Relaxed surfaces of CsSb24Ti17NbBa5 (Fmm2)

Miller indices refer to the conventional cell with roughly a = 5.9 Å, b = 10.2 Å, c = 79.0 Å. A slab's termination, or an adsorbate's site, needn't be the most stable one. Unless it was free, the lattice is the bulk crystal's, which may come from another functional.

A (133) slab (20 Ba, 4 Cs, 4 Nb, 96 Sb and 68 Ti atoms), relaxed in r2SCAN+rVV10 with the first 84 atoms held:
192
Lattice="10.2354 0 0 2.5374 39.714 0 0 0 28.626" pbc="T T F"
Cs 2.595 38.415 12.24
Ba 7.726 12.228 12.272
Sb 4.329 12.969 12.33
Ba 5.161 25.293 12.253
Sb 1.762 26.028 12.312
Sb 0.889 12.964 12.379
Sb 8.559 26.023 12.357
Sb 6.012 39.593 12.361
Sb 9.412 39.59 12.382
Ti 5.175 2.074 12.618
Ti 2.609 15.14 12.598
Ti 10.278 28.202 12.579
Sb 5.161 28.775 12.643
Sb 10.292 2.562 12.672
Sb 7.726 15.712 12.662
Sb 3.49 4.313 12.832
Sb 11.149 17.356 12.828
Sb 8.579 30.414 12.815
Sb 11.978 30.411 12.837
Sb 6.86 4.305 12.904
Sb 4.304 17.352 12.865
Sb 10.292 5.908 13.047
Sb 7.726 18.996 13.03
Sb 5.161 32.09 13.014
Ti 5.175 6.522 13.116
Ti 2.609 19.567 13.094
Ti 10.278 32.616 13.073
Sb 6.896 8.692 13.331
Sb 4.329 21.744 13.313
Sb 8.573 34.797 13.316
Sb 11.983 34.797 13.318
Sb 3.453 8.686 13.386
Ba 10.292 9.408 13.439
Sb 11.124 21.738 13.362
Ba 7.726 22.479 13.42
Ba 5.161 35.67 13.415
Ti 2.609 28.038 14.043
Ti 7.726 28.069 14.046
Nb 2.623 1.938 14.085
Ti 7.741 1.91 14.082
Ti 5.175 14.976 14.062
Ti 10.292 15.013 14.067
Ti 7.726 32.442 14.536
Ti 2.609 32.452 14.537
Ti 2.623 6.31 14.574
Ti 7.741 6.358 14.58
Ti 5.175 19.403 14.558
Ti 10.292 19.366 14.554
Ba 2.623 11.9 15.2
Ba 10.292 24.965 15.181
Sb 6.894 25.7 15.241
Cs 7.726 38.087 15.168
Sb 6.021 12.636 15.307
Sb 9.461 12.641 15.259
Sb 3.456 25.695 15.286
Sb 4.309 39.262 15.31
Sb 11.144 39.265 15.289
Ti 10.307 1.746 15.546
Ti 7.741 14.812 15.526
Ti 5.175 27.874 15.507
Sb 5.189 2.234 15.6
Sb 2.623 15.384 15.59
Sb 10.292 28.447 15.571
Sb 3.475 30.086 15.743
Sb 1.756 3.977 15.832
Sb 8.622 3.985 15.76
Sb 6.046 17.028 15.756
Sb 9.436 17.024 15.793
Sb 6.874 30.083 15.765
Sb 10.292 31.762 15.942
Sb 5.189 5.58 15.975
Ti 10.307 6.194 16.044
Sb 2.623 18.668 15.958
Ti 7.741 19.239 16.022
Ti 5.175 32.288 16.001
Sb 9.461 21.416 16.241
Sb 3.469 34.469 16.244
Sb 6.88 34.469 16.246
Sb 1.793 8.364 16.259
Sb 8.585 8.358 16.314
Sb 6.021 21.41 16.29
Ba 2.623 22.151 16.348
Ba 10.292 35.342 16.343
Ba 5.189 9.08 16.367
Ti 10.476 15.658 8.532
Ti 7.921 28.683 8.515
Ti 7.457 2.584 8.579
Cs 7.292 38.723 8.875
Ti 2.936 6.839 8.999
Ti 10.542 19.926 8.997
Ti 2.454 33.095 8.982
Ti 7.912 33.09 8.987
Sb 9.329 13.36 9.138
Sb 6.761 26.394 9.143
Sb 8.675 0.26 9.227
Sb 1.416 0.519 9.155
Ba 2.384 12.48 9.406
Sb 5.908 13.339 9.412
Ba 10.061 25.528 9.383
Sb 3.364 26.398 9.411
Sb 8.413 4.812 9.556
Sb 3.4 30.735 9.574
Sb 6.772 30.792 9.632
Sb 1.865 4.59 9.728
Sb 6.003 17.714 9.721
Ti 7.64 15.473 9.785
Sb 9.346 17.701 9.755
Ti 5.109 28.53 9.811
Sb 10.222 28.937 9.826
Sb 5.093 2.63 9.861
Ti 10.186 2.627 9.858
Sb 2.55 15.937 9.864
Sb 1.771 8.978 10.04
Sb 9.454 22.074 10.062
Sb 10.278 32.619 10.205
Sb 3.421 35.197 10.224
Sb 6.874 35.179 10.187
Sb 5.188 6.354 10.292
Ti 10.292 6.707 10.29
Sb 2.586 19.365 10.26
Ti 7.682 19.88 10.279
Ti 5.127 32.963 10.253
Sb 8.632 8.946 10.446
Sb 5.999 22.019 10.396
Ba 5.209 9.778 10.544
Ba 2.634 22.827 10.539
Ba 10.226 36.155 10.717
Ti 2.541 2.238 11.148
Ti 10.254 15.312 11.15
Ti 5.128 15.398 11.054
Ti 2.575 28.442 11.064
Ti 7.692 28.382 11.132
Nb 7.704 2.303 11.157
Ti 5.154 19.655 11.54
Ti 7.753 6.612 11.601
Ti 10.278 19.724 11.634
Ti 2.603 32.742 11.596
Ti 7.718 32.77 11.604
Ti 2.619 6.671 11.653
Ti 2.622 1.574 17.042
Nb 7.738 1.623 17.013
Ti 5.17 14.695 16.978
Ti 7.734 27.678 17.044
Ti 2.601 27.767 16.972
Ti 10.281 14.645 17.088
Ti 2.664 6.044 17.543
Ti 7.777 5.966 17.498
Ti 5.19 19.036 17.468
Ti 2.605 32.058 17.492
Ti 7.747 32.12 17.515
Ti 10.32 19.046 17.574
Ba 7.783 11.531 18.044
Ba 5.239 24.646 18.044
Sb 5.179 28.156 18.341
Ti 5.19 1.622 18.387
Sb 10.315 1.682 18.351
Sb 4.331 12.237 18.356
Ti 2.601 14.475 18.356
Sb 7.713 14.995 18.367
Sb 1.745 25.357 18.362
Ti 10.287 27.662 18.386
Cs 2.507 37.752 18.394
Sb 9.219 39.072 18.416
Sb 0.842 12.447 18.531
Sb 8.582 25.531 18.529
Sb 6.172 38.91 18.495
Sb 8.453 29.715 18.738
Sb 5.195 31.4 18.657
Ti 10.29 31.724 18.747
Sb 10.365 5.572 18.802
Ti 5.267 5.699 18.844
Sb 11.169 16.68 18.796
Sb 7.74 18.471 18.756
Ti 2.646 18.919 18.836
Sb 3.367 3.715 18.94
Sb 4.287 16.656 19.014
Sb 1.915 29.761 19.01
Sb 7.081 3.524 19.075
Ba 8.053 21.959 19.224
Sb 11.862 34.046 19.175
Ba 5.452 34.813 19.215
Ba 10.765 8.969 19.27
Sb 4.407 21.147 19.344
Sb 6.92 8.026 19.365
Sb 11.218 20.876 19.442
Sb 8.88 33.866 19.497
Nb 2.436 1.341 19.622
Sb 3.688 7.702 19.567
Ti 5.393 14.324 19.572
Ti 2.852 27.425 19.587
Ti 8.038 5.718 20.109
Ti 5.413 18.819 20.072

A (133) slab (20 Ba, 4 Cs, 4 Nb, 96 Sb and 68 Ti atoms), relaxed in r2SCAN+rVV10 with the first 75 atoms held:
192
Lattice="10.2354 0 0 2.5374 39.714 0 0 0 28.1309" pbc="T T F"
Ti 5.175 2.074 12.128
Ti 2.609 15.14 12.109
Ti 10.278 28.202 12.089
Sb 10.292 2.562 12.183
Sb 7.726 15.712 12.173
Sb 5.161 28.775 12.153
Sb 3.49 4.313 12.342
Sb 11.149 17.356 12.338
Sb 8.579 30.414 12.326
Sb 11.978 30.411 12.347
Sb 6.86 4.305 12.414
Sb 4.304 17.352 12.375
Sb 7.726 18.996 12.54
Sb 5.161 32.09 12.524
Sb 10.292 5.908 12.557
Ti 5.175 6.522 12.626
Ti 2.609 19.567 12.604
Ti 10.278 32.616 12.583
Sb 6.896 8.692 12.841
Sb 4.329 21.744 12.824
Sb 8.573 34.797 12.826
Sb 11.983 34.797 12.829
Sb 3.453 8.686 12.896
Ba 10.292 9.408 12.949
Sb 11.124 21.738 12.872
Ba 7.726 22.479 12.931
Ba 5.161 35.67 12.925
Nb 2.623 1.938 13.595
Ti 7.741 1.91 13.592
Ti 5.175 14.976 13.573
Ti 10.292 15.013 13.577
Ti 2.609 28.038 13.553
Ti 7.726 28.069 13.557
Ti 7.726 32.442 14.046
Ti 2.609 32.452 14.047
Ti 2.623 6.31 14.085
Ti 7.741 6.358 14.09
Ti 5.175 19.403 14.069
Ti 10.292 19.366 14.064
Ba 2.623 11.9 14.711
Ba 10.292 24.965 14.691
Cs 7.726 38.087 14.678
Sb 6.021 12.636 14.818
Sb 9.461 12.641 14.769
Sb 3.456 25.695 14.796
Sb 6.894 25.7 14.751
Sb 4.309 39.262 14.821
Sb 11.144 39.265 14.8
Ti 7.741 14.812 15.037
Ti 5.175 27.874 15.017
Ti 10.307 1.746 15.056
Sb 5.189 2.234 15.111
Sb 2.623 15.384 15.101
Sb 10.292 28.447 15.081
Sb 1.756 3.977 15.343
Sb 8.622 3.985 15.27
Sb 6.046 17.028 15.266
Sb 9.436 17.024 15.303
Sb 3.475 30.086 15.254
Sb 6.874 30.083 15.275
Sb 5.189 5.58 15.485
Sb 2.623 18.668 15.469
Ti 7.741 19.239 15.533
Sb 10.292 31.762 15.452
Ti 5.175 32.288 15.511
Ti 10.307 6.194 15.554
Sb 1.793 8.364 15.77
Sb 8.585 8.358 15.824
Sb 6.021 21.41 15.8
Sb 9.461 21.416 15.752
Sb 3.469 34.469 15.755
Sb 6.88 34.469 15.757
Ba 5.189 9.08 15.877
Ba 2.623 22.151 15.859
Ba 10.292 35.342 15.853
Cs 7.393 39.023 8.278
Ti 7.471 6.999 8.543
Sb 9.073 13.687 8.505
Ti 10.546 19.901 8.483
Sb 6.509 26.765 8.479
Ti 7.957 33.009 8.489
Sb 1.342 0.518 8.631
Ba 2.118 12.557 8.807
Ba 9.832 25.69 8.771
Sb 3.514 26.422 8.932
Sb 8.707 0.299 8.964
Sb 8.417 4.662 9.047
Sb 6.052 13.349 8.963
Sb 3.286 30.849 9.145
Sb 5.881 17.797 9.152
Sb 7.006 30.72 9.237
Ti 7.62 15.724 9.337
Sb 9.545 17.655 9.284
Ti 5.061 28.813 9.318
Ti 10.232 2.676 9.413
Sb 1.87 4.674 9.436
Sb 2.512 16.028 9.444
Sb 10.187 29.109 9.432
Sb 5.138 3.016 9.481
Sb 9.43 22.067 9.523
Sb 1.752 8.889 9.586
Sb 6.816 35.123 9.623
Ti 10.29 6.752 9.737
Ti 7.728 19.778 9.742
Ti 5.153 32.805 9.721
Sb 5.159 6.194 9.789
Sb 8.586 9.047 9.78
Sb 2.596 19.261 9.782
Sb 10.267 32.398 9.76
Sb 3.484 35.01 9.803
Sb 6.041 21.997 9.913
Ba 2.623 22.796 10.015
Ba 5.083 9.743 10.077
Ba 10.265 36.016 10.131
Ti 5.124 15.455 10.549
Ti 2.561 28.507 10.534
Ti 2.575 2.256 10.625
Ti 10.239 15.295 10.631
Ti 7.679 28.366 10.609
Nb 7.75 2.361 10.66
Ti 2.609 32.737 11.037
Ti 2.602 6.74 11.083
Ti 5.178 19.661 11.05
Ti 10.276 19.74 11.142
Ti 7.706 32.785 11.132
Ti 7.75 6.613 11.151
Sb 1.789 26.046 11.646
Ba 7.767 12.228 11.743
Sb 4.35 12.993 11.665
Ba 5.215 25.29 11.718
Cs 2.69 38.394 11.737
Sb 9.428 39.596 11.697
Sb 8.556 26.033 11.847
Sb 6.045 39.613 11.787
Sb 0.879 12.97 11.876
Nb 7.736 1.625 16.525
Ti 5.174 14.704 16.507
Ti 10.298 14.673 16.53
Ti 7.728 27.739 16.512
Ti 2.606 27.757 16.487
Ti 2.637 1.56 16.567
Ti 2.623 32.109 16.95
Ti 2.663 6.018 16.995
Ti 5.198 19.034 16.971
Ti 10.33 19.051 17.043
Ti 7.752 32.098 17.018
Ti 7.771 5.941 17.071
Ba 7.747 11.483 17.517
Ba 5.189 24.54 17.49
Sb 4.329 12.222 17.831
Sb 1.758 25.278 17.823
Cs 2.587 37.787 17.779
Ti 5.203 1.414 17.888
Sb 10.342 1.841 17.942
Ti 2.621 14.472 17.869
Sb 7.714 14.948 17.912
Ti 10.293 27.54 17.85
Sb 5.141 27.99 17.891
Sb 9.379 38.868 17.924
Sb 0.866 12.28 18.04
Sb 8.536 25.356 18.021
Sb 6.103 38.82 17.966
Sb 10.387 5.37 18.301
Ti 5.22 5.896 18.32
Sb 7.737 18.496 18.276
Ti 2.679 18.931 18.321
Sb 5.172 31.631 18.274
Ti 10.316 31.985 18.292
Sb 3.61 3.634 18.497
Sb 11.15 16.722 18.47
Sb 11.946 29.72 18.54
Sb 8.572 29.782 18.465
Sb 6.922 3.654 18.573
Sb 4.274 16.65 18.579
Ba 5.404 35.108 18.627
Sb 7.014 7.983 18.729
Ba 10.507 8.815 18.753
Ba 8.031 21.898 18.751
Sb 12.021 34.189 18.841
Sb 4.403 21.157 18.85
Sb 8.61 33.936 18.892
Sb 3.583 8.042 18.963
Sb 11.205 20.833 18.971
Nb 2.542 1.262 19.141
Ti 7.855 1.269 19.134
Ti 5.319 14.29 19.105
Ti 2.747 27.357 19.086
Ti 7.517 27.512 19.146
Ti 10.102 14.446 19.16
Ti 2.471 5.74 19.617
Ti 5.416 18.838 19.584
Ti 2.852 31.898 19.569

A (013) slab (15 Ba, 3 Cs, 3 Nb, 72 Sb and 51 Ti atoms), relaxed in r2SCAN+rVV10 with the first 60 atoms held:
144
Lattice="5.9176 0 0 0 42.3251 0 0 0 30.8438" pbc="T T F"
Sb 0 10.297 12.445
Sb 0 24.241 12.382
Sb 0 38.596 12.477
Sb 2.959 21.057 12.942
Sb 2.959 7.117 13.005
Sb 2.959 30.505 12.985
Sb 2.959 2.622 13.15
Sb 2.959 16.558 13.079
Sb 2.959 35.459 13.097
Sb 0 13.378 13.639
Sb 0 27.352 13.587
Sb 0 41.736 13.693
Ti 2.959 13.88 13.833
Ti 2.959 27.836 13.774
Ti 2.959 42.267 13.899
Ti 1.479 22.783 14.55
Ti 4.438 22.783 14.55
Sb 0 6.483 14.642
Ti 1.479 8.84 14.614
Ti 4.438 8.84 14.614
Sb 2.959 11.216 14.646
Sb 0 20.425 14.575
Sb 2.959 25.159 14.573
Sb 0 34.855 14.658
Ti 1.479 37.218 14.676
Ti 4.438 37.218 14.676
Sb 2.959 39.607 14.735
Ba 0 16.647 14.905
Ba 0 30.711 14.888
Ba 0 2.695 14.966
Cs 2.959 33.132 15.826
Ba 2.959 5.187 15.931
Ba 2.959 19.133 15.868
Sb 0 24.555 16.133
Sb 0 10.618 16.19
Ti 1.479 12.994 16.223
Ti 4.438 12.994 16.223
Sb 2.959 15.351 16.194
Ti 1.479 26.925 16.154
Ti 4.438 26.925 16.154
Sb 2.959 29.277 16.156
Sb 0 39.023 16.241
Sb 2.959 1.418 16.259
Ti 1.479 41.392 16.293
Ti 4.438 41.392 16.293
Ti 0 21.892 16.937
Ti 0 7.954 17.003
Sb 2.959 22.4 17.134
Nb 0 36.324 17.062
Sb 2.959 8.456 17.197
Sb 2.959 36.755 17.229
Sb 0 19.216 17.694
Sb 0 28.664 17.737
Sb 0 5.276 17.757
Sb 0 14.717 17.831
Sb 0 33.618 17.849
Sb 0 0.781 17.902
Sb 2.959 25.511 18.339
Sb 2.959 11.537 18.391
Sb 2.959 39.895 18.446
Sb 0 22.797 8.328
Sb 0 8.839 8.391
Sb 0 37.321 8.389
Sb 2.959 15.442 9.039
Sb 2.959 29.539 9.027
Sb 2.959 1.499 9.111
Ti 0 15.6 9.215
Ti 0 29.597 9.181
Ti 0 1.662 9.286
Sb 2.959 22.32 9.542
Sb 2.959 8.358 9.612
Sb 0 26.994 9.587
Sb 2.959 36.735 9.613
Sb 0 13.021 9.69
Sb 0 41.409 9.781
Ti 1.381 10.617 10.018
Ti 4.536 10.617 10.018
Ti 1.377 24.582 9.95
Ti 4.541 24.582 9.95
Ti 1.394 38.997 10.102
Ti 4.523 38.997 10.102
Ba 2.959 18.58 10.211
Ba 2.959 4.642 10.274
Ba 2.959 32.684 10.417
Cs 0 35.028 11.106
Ba 0 21.006 11.222
Ba 0 7.057 11.291
Sb 2.959 12.476 11.345
Sb 0 17.311 11.322
Sb 2.959 26.421 11.292
Sb 0 3.386 11.384
Ti 1.462 14.854 11.437
Ti 4.455 14.854 11.437
Ti 1.461 28.783 11.377
Ti 4.457 28.783 11.377
Sb 0 31.216 11.352
Sb 2.959 40.892 11.385
Ti 1.459 0.932 11.506
Ti 4.458 0.932 11.506
Ti 2.959 9.766 12.233
Ti 2.959 23.71 12.166
Nb 2.959 38.144 12.289
Ti 0 26.018 18.531
Ti 0 12.07 18.603
Ti 0 40.459 18.672
Ti 1.496 20.925 19.336
Ti 4.422 20.925 19.336
Ti 1.496 6.984 19.399
Ti 4.422 6.984 19.399
Sb 2.959 18.47 19.447
Sb 0 23.302 19.41
Ti 1.509 35.368 19.438
Ti 4.408 35.368 19.438
Sb 2.959 4.53 19.513
Sb 0 9.362 19.491
Ba 2.959 14.781 19.544
Ba 2.959 28.871 19.488
Sb 2.959 32.9 19.467
Ba 2.959 0.838 19.6
Sb 0 37.755 19.605
Ba 0 3.264 20.627
Ba 0 17.2 20.561
Ti 1.581 25.148 20.745
Ti 4.337 25.148 20.745
Ti 1.577 11.221 20.818
Ti 4.34 11.221 20.818
Ti 1.577 39.641 20.883
Ti 4.34 39.641 20.883
Sb 2.959 8.818 21.146
Sb 2.959 22.751 21.091
Sb 0 13.481 21.223
Sb 0 27.388 21.153
Sb 2.959 37.237 21.186
Cs 0 31.191 21.26
Sb 0 41.894 21.284
Ti 2.959 6.239 21.621
Ti 2.959 20.173 21.558
Nb 2.959 34.604 21.594
Sb 0 20.334 21.736
Sb 0 6.401 21.798
Sb 0 34.747 21.776
Sb 2.959 26.966 22.339
Sb 2.959 13 22.444
Sb 2.959 41.414 22.514

A (135) slab (20 Ba, 4 Cs, 4 Nb, 96 Sb and 68 Ti atoms), relaxed in r2SCAN+rVV10 with the first 96 atoms held:
192
Lattice="10.2354 0 0 -2.5945 40.1488 0 0 0 30.6453" pbc="T T F"
Ti 5.146 2.268 12.535
Sb 0.029 2.75 12.625
Sb 3.412 35.393 12.721
Sb 6.823 35.393 12.723
Ti 5.132 19.913 12.831
Ti 0.014 19.95 12.837
Sb 3.461 4.485 12.911
Ba 7.698 12.42 12.931
Ba 0 36.256 12.884
Sb 6.831 4.472 12.983
Sb 4.3 13.155 13.043
Ti 2.566 28.63 12.959
Ti 7.684 28.6 12.953
Sb 0.86 13.146 13.091
Sb 0.029 6.06 13.242
Ti 5.146 6.668 13.356
Ti 2.58 15.3 13.468
Sb 7.698 15.866 13.574
Sb 6.868 8.816 13.729
Sb 3.425 8.806 13.783
Ti 2.566 32.955 13.766
Ti 7.684 32.966 13.768
Ba 0.029 9.523 13.889
Sb 0.885 17.494 13.859
Sb 4.275 17.487 13.895
Ba 5.132 25.451 13.864
Nb 2.595 2.025 13.988
Ti 7.712 1.997 13.983
Sb 1.733 26.181 13.977
Sb 8.531 26.172 14.022
Sb 7.698 19.114 14.18
Ti 2.58 19.68 14.286
Ti 0.014 28.329 14.401
Sb 5.132 28.896 14.507
Sb 0.86 21.825 14.711
Sb 4.3 21.834 14.663
Ti 2.595 6.349 14.795
Ti 7.712 6.398 14.804
Ba 7.698 22.56 14.823
Sb -1.685 30.518 14.799
Sb 1.714 30.514 14.82
Cs 2.566 38.539 14.808
Ti 5.146 15.03 14.917
Ti 0.029 15.067 14.923
Sb -0.852 39.701 15.036
Sb 5.984 39.705 15.015
Sb 5.132 32.175 15.119
Ti 0.014 32.696 15.216
Ti 0.043 1.727 15.431
Sb 5.161 2.21 15.521
Sb -1.691 34.852 15.618
Sb 1.72 34.852 15.62
Ti 0.029 19.373 15.727
Ti 5.146 19.409 15.734
Sb 8.593 3.945 15.808
Ba 2.595 11.88 15.827
Ti 2.58 28.059 15.85
Ba 5.132 35.716 15.78
Sb 1.728 3.931 15.879
Sb -0.803 12.614 15.939
Ti 7.698 28.09 15.855
Sb 5.992 12.605 15.988
Sb 5.161 5.52 16.139
Ti 0.043 6.127 16.252
Ti 7.712 14.76 16.365
Sb 2.595 15.325 16.47
Sb 1.764 8.275 16.625
Sb 8.557 8.265 16.679
Ti 2.58 32.425 16.664
Ti 7.698 32.415 16.663
Ba 5.161 8.982 16.785
Sb -0.828 16.946 16.792
Sb 6.017 16.953 16.755
Ba 0.029 24.911 16.761
Ti 2.609 1.457 16.879
Nb 7.726 1.484 16.884
Sb 3.427 25.632 16.918
Sb 6.865 25.64 16.874
Sb 2.595 18.574 17.077
Ti 7.712 19.139 17.182
Ti 5.146 27.789 17.298
Sb 0.029 28.355 17.403
Sb -0.803 21.294 17.559
Sb 5.992 21.285 17.607
Ti 7.726 5.809 17.691
Ti 2.609 5.857 17.7
Ba 2.595 22.02 17.72
Sb 3.447 29.977 17.695
Sb 6.846 29.973 17.716
Cs 7.698 37.999 17.705
Ti 0.043 14.49 17.813
Ti 5.161 14.526 17.82
Sb 0.88 39.165 17.911
Sb 4.28 39.161 17.932
Sb 0.029 31.634 18.015
Ti 5.146 32.155 18.113
Ti 7.426 3.168 8.508
Cs 2.55 39.643 8.799
Sb 8.776 0.893 8.896
Sb 1.534 0.987 9.026
Ti 0.218 16.185 9.443
Sb 8.368 5.258 9.69
Ti 0.002 3.119 9.807
Sb 5.089 3.333 9.895
Sb 9.26 13.852 9.87
Sb 1.908 5.069 9.994
Ba 2.326 12.909 10.098
Sb 5.917 13.742 10.197
Sb 1.542 9.234 10.443
Ti 0.059 6.987 10.549
Sb 5.137 6.507 10.553
Ti 7.652 15.974 10.695
Sb 2.543 16.405 10.844
Sb -0.725 18.141 10.83
Sb 5.866 18.073 10.806
Sb 6.529 27.058 10.766
Sb 8.673 9.311 10.904
Ba 5.118 9.945 10.918
Ba -0.381 26.04 10.962
Ti 2.519 2.584 11.061
Nb 7.715 2.642 11.066
Sb 3.495 26.716 11.164
Ti 2.357 33.457 11.218
Sb -1.059 22.239 11.369
Sb 2.547 19.578 11.489
Ti 7.642 20.017 11.496
Sb 3.284 31.077 11.636
Ti 5.108 29.065 11.713
Cs 7.526 39.005 11.68
Sb 6.126 22.348 11.798
Sb -0.022 29.408 11.82
Ti 7.738 6.871 11.872
Ti 2.599 6.986 11.866
Ba 2.519 22.998 11.883
Sb 6.935 31.098 11.872
Ti -0.011 15.589 12.033
Ti 5.128 15.66 11.958
Sb 3.424 0.107 12.065
Sb 6.835 0.141 12.091
Sb 0.008 32.691 12.375
Ti 5.157 33.157 12.425
Ti 5.208 1.203 18.17
Sb 0.092 1.563 18.259
Sb 3.41 34.276 18.51
Sb 6.89 34.326 18.49
Ba 7.755 11.301 18.62
Ti 0.055 18.826 18.64
Ti 5.166 18.815 18.628
Ti 7.688 27.536 18.774
Ti 2.566 27.582 18.761
Ba 0.138 35.116 18.77
Sb 6.937 3.272 19.033
Sb 3.586 3.366 18.979
Sb 0.06 5.19 18.975
Sb 4.31 11.959 18.974
Ti 5.248 5.613 19.054
Ti 2.606 14.198 19.124
Sb 0.813 12.212 19.193
Sb 7.694 14.684 19.209
Nb 2.461 0.968 19.416
Ba 5.151 24.295 19.527
Ti 7.708 31.888 19.531
Ba 0.314 8.66 19.599
Ti 2.578 31.81 19.615
Sb 6.985 7.788 19.723
Sb 3.544 7.668 19.823
Sb 0.887 16.291 19.894
Sb 7.713 18.162 19.895
Sb 1.744 25.015 19.915
Sb 4.238 16.317 20.027
Ti 2.64 18.615 19.983
Sb 8.509 25.06 20.111
Ti 0.039 27.251 20.1
Sb 5.105 27.701 20.174
Ti 2.425 5.338 20.3
Ti 7.86 5.371 20.289
Ti 5.375 13.936 20.359
Ba 7.94 21.589 20.541
Sb 4.383 20.804 20.652
Sb 0.945 20.66 20.755
Sb 5.169 31.265 20.815
Sb -1.61 29.399 20.905
Sb 1.735 29.428 20.908
Ti 0.019 31.678 20.869
Ti -0.111 18.286 21.222
Ti 5.312 18.421 21.223
Ti 2.67 27.03 21.336
Ti 7.442 27.098 21.382
Ba 5.095 34.652 21.356
Sb 1.805 33.565 21.574
Sb -1.677 33.829 21.572
Ti 7.489 31.486 22.125
